Relaxed surfaces of NbP (I41md)

Miller indices refer to the conventional cell with roughly a = 3.4 Å, c = 11.5 Å. A slab's termination, or an adsorbate's site, needn't be the most stable one. Unless it was free, the lattice is the bulk crystal's, which may come from another functional.

A (112) slab (8 Nb and 8 P atoms), relaxed in r2SCAN+rVV10 with the first 8 atoms held:
16
Lattice="4.7165 0 0 0 6.1748 0 0 0 21.6794" pbc="T T F"
P 3.472 1.278 6.099
P 0.065 4.366 6.099
Nb 1.165 2.178 6.594
Nb 2.372 5.265 6.594
P 1.179 0.412 8.319
P 2.358 3.5 8.319
Nb 3.537 1.286 8.68
Nb 0 4.373 8.68
P 0.026 2.595 10.479
P 3.512 5.683 10.479
Nb 1.175 0.392 10.916
Nb 2.362 3.48 10.916
P 2.378 1.7 12.86
Nb 4.709 2.575 12.872
P 1.159 4.787 12.86
Nb 3.545 5.663 12.872

A (112) slab (8 Nb and 8 P atoms), relaxed in r2SCAN+rVV10 with the first 8 atoms held:
16
Lattice="4.7165 0 0 0 6.1748 0 0 0 21.6794" pbc="T T F"
Nb 0.006 2.561 6.304
Nb 3.531 5.649 6.304
P 2.388 1.692 6.353
P 1.15 4.779 6.353
Nb 1.179 0.385 8.319
Nb 2.358 3.472 8.319
P 0 2.599 8.68
P 3.537 5.686 8.68
Nb 3.55 1.282 10.54
Nb 4.704 4.369 10.54
P 1.204 0.391 10.849
P 2.334 3.478 10.849
Nb 1.168 2.153 12.595
Nb 2.369 5.241 12.595
P 3.476 1.252 13.105
P 0.062 4.339 13.105

A (112) slab with CO added as an adsorbate (1 C, 16 Nb, 1 O and 16 P atoms), relaxed in r2SCAN+rVV10 with the first 16 atoms held:
34
Lattice="4.7165 6.1748 0 -4.7165 6.1748 0 0 0 21.6794" pbc="T T F"
P 0.065 4.366 6.099
P -1.244 7.453 6.099
P 3.472 7.453 6.099
P 0.065 10.54 6.099
Nb 1.165 2.178 6.594
Nb -2.344 5.265 6.594
Nb 2.372 5.265 6.594
Nb 1.165 8.352 6.594
P -2.358 3.5 8.319
P 2.358 3.5 8.319
P -3.537 6.587 8.319
P 1.179 6.587 8.319
Nb 0 4.373 8.68
Nb -1.179 7.46 8.68
Nb 3.537 7.46 8.68
Nb 0 10.548 8.68
P 0.02 2.587 10.472
P -1.214 5.686 10.471
P 3.526 5.678 10.503
P 0.022 8.769 10.485
Nb -2.353 3.479 10.903
Nb 2.349 3.476 10.927
Nb -3.543 6.565 10.906
Nb 1.174 6.554 10.915
P -3.531 4.785 12.833
P -2.342 7.837 12.839
P 2.312 7.931 12.792
P 1.197 4.818 12.889
Nb -1.145 5.656 12.863
Nb -0.03 8.77 12.883
Nb -0.012 2.555 12.951
Nb 3.555 5.739 12.979
C -0.343 1.198 14.467
O 4.09 6.382 15.102

A (112) slab with CO added as an adsorbate (1 C, 16 Nb, 1 O and 16 P atoms), relaxed in r2SCAN+rVV10 with the first 16 atoms held:
34
Lattice="4.7165 6.1748 0 -4.7165 6.1748 0 0 0 21.6794" pbc="T T F"
Nb 0.006 2.561 6.304
Nb -1.185 5.649 6.304
Nb 3.531 5.649 6.304
Nb 0.006 8.736 6.304
P -3.567 4.779 6.353
P 1.15 4.779 6.353
P -2.329 7.866 6.353
P 2.388 7.866 6.353
Nb -2.358 3.472 8.319
Nb 2.358 3.472 8.319
Nb -3.537 6.56 8.319
Nb 1.179 6.56 8.319
P 0 2.599 8.68
P -1.179 5.686 8.68
P 3.537 5.686 8.68
P 0 8.774 8.68
Nb -1.176 7.452 10.52
Nb 3.534 7.456 10.541
Nb -0.025 10.534 10.533
Nb -0.019 4.367 10.553
P 2.338 3.475 10.849
P -3.519 6.55 10.84
P 1.201 6.559 10.836
P -2.375 3.507 10.864
Nb 2.33 5.22 12.619
Nb 1.204 8.321 12.58
Nb 1.16 2.086 12.663
Nb -2.377 5.286 12.694
P -1.11 7.445 13.007
P 0.028 4.314 13.145
P 3.477 7.349 13.094
P -0.006 10.447 13.061
C -3.226 6.957 14.23
O -2.934 6.027 14.918

A (112) slab with CO added as an adsorbate (1 C, 16 Nb, 1 O and 16 P atoms), relaxed in r2SCAN+rVV10 with the first 16 atoms held:
34
Lattice="4.7165 6.1748 0 -4.7165 6.1748 0 0 0 21.6794" pbc="T T F"
P 0.065 4.366 6.099
P -1.244 7.453 6.099
P 3.472 7.453 6.099
P 0.065 10.54 6.099
Nb 1.165 2.178 6.594
Nb -2.344 5.265 6.594
Nb 2.372 5.265 6.594
Nb 1.165 8.352 6.594
P -2.358 3.5 8.319
P 2.358 3.5 8.319
P -3.537 6.587 8.319
P 1.179 6.587 8.319
Nb 0 4.373 8.68
Nb -1.179 7.46 8.68
Nb 3.537 7.46 8.68
Nb 0 10.548 8.68
P 0.006 2.596 10.496
P -1.189 5.691 10.481
P 3.513 5.684 10.481
P 0.031 8.772 10.469
Nb -2.355 3.48 10.903
Nb 2.357 3.456 10.92
Nb -3.521 6.554 10.919
Nb 1.176 6.576 10.912
P -3.591 4.745 12.786
P 1.244 4.806 12.758
Nb -1.175 5.581 12.933
Nb 3.554 5.699 12.874
P -2.376 7.854 12.903
P 2.345 7.904 12.892
Nb -0.04 8.726 12.862
Nb -0.015 2.663 12.997
C -0.703 3.948 14.472
O -1 4.922 15.13

A (112) slab (16 Nb and 16 P atoms), relaxed in HSE06+D4 with the first 16 atoms held:
32
Lattice="4.7165 6.1748 0 -4.7165 6.1748 0 0 0 21.6794" pbc="T T F"
P 0.065 4.366 6.099
P -1.244 7.453 6.099
P 3.472 7.453 6.099
P 0.065 10.54 6.099
Nb 1.165 2.178 6.594
Nb -2.344 5.265 6.594
Nb 2.372 5.265 6.594
Nb 1.165 8.352 6.594
P -2.358 3.5 8.319
P 2.358 3.5 8.319
P -3.537 6.587 8.319
P 1.179 6.587 8.319
Nb 0 4.373 8.68
Nb -1.179 7.46 8.68
Nb 3.537 7.46 8.68
Nb 0 10.548 8.68
P 0.036 2.598 10.44
P -1.215 5.685 10.44
P 3.502 5.685 10.44
P 0.036 8.772 10.44
Nb -2.346 3.475 10.878
Nb 2.37 3.475 10.878
Nb -3.549 6.562 10.878
Nb 1.167 6.562 10.878
Nb 0.01 2.55 12.819
P -3.578 4.776 12.77
P 1.138 4.776 12.77
Nb -1.189 5.638 12.819
Nb 3.527 5.638 12.819
P -2.317 7.863 12.77
P 2.399 7.863 12.77
Nb 0.01 8.725 12.819

A (112) slab with CO added as an adsorbate (1 C, 16 Nb, 1 O and 16 P atoms), relaxed in HSE06+D4 with the first 16 atoms held:
34
Lattice="4.7165 6.1748 0 -4.7165 6.1748 0 0 0 21.6794" pbc="T T F"
P 0.065 4.366 6.099
P -1.244 7.453 6.099
P 3.472 7.453 6.099
P 0.065 10.54 6.099
Nb 1.165 2.178 6.594
Nb -2.344 5.265 6.594
Nb 2.372 5.265 6.594
Nb 1.165 8.352 6.594
P -2.358 3.5 8.319
P 2.358 3.5 8.319
P -3.537 6.587 8.319
P 1.179 6.587 8.319
Nb 0 4.373 8.68
Nb -1.179 7.46 8.68
Nb 3.537 7.46 8.68
Nb 0 10.548 8.68
P -1.2 5.697 10.438
P 3.505 5.685 10.44
P 0.046 8.773 10.429
P 0.015 2.597 10.459
Nb 2.364 3.448 10.879
Nb -2.343 3.474 10.867
Nb -3.529 6.545 10.888
Nb 1.169 6.568 10.879
P -3.609 4.726 12.716
P 1.234 4.787 12.677
Nb 3.543 5.669 12.811
P -2.373 7.86 12.833
P 2.356 7.897 12.818
Nb -0.036 8.705 12.804
Nb -0.015 2.659 12.946
Nb -1.191 5.561 12.866
C -0.652 4.001 14.379
O -0.907 4.987 15.034
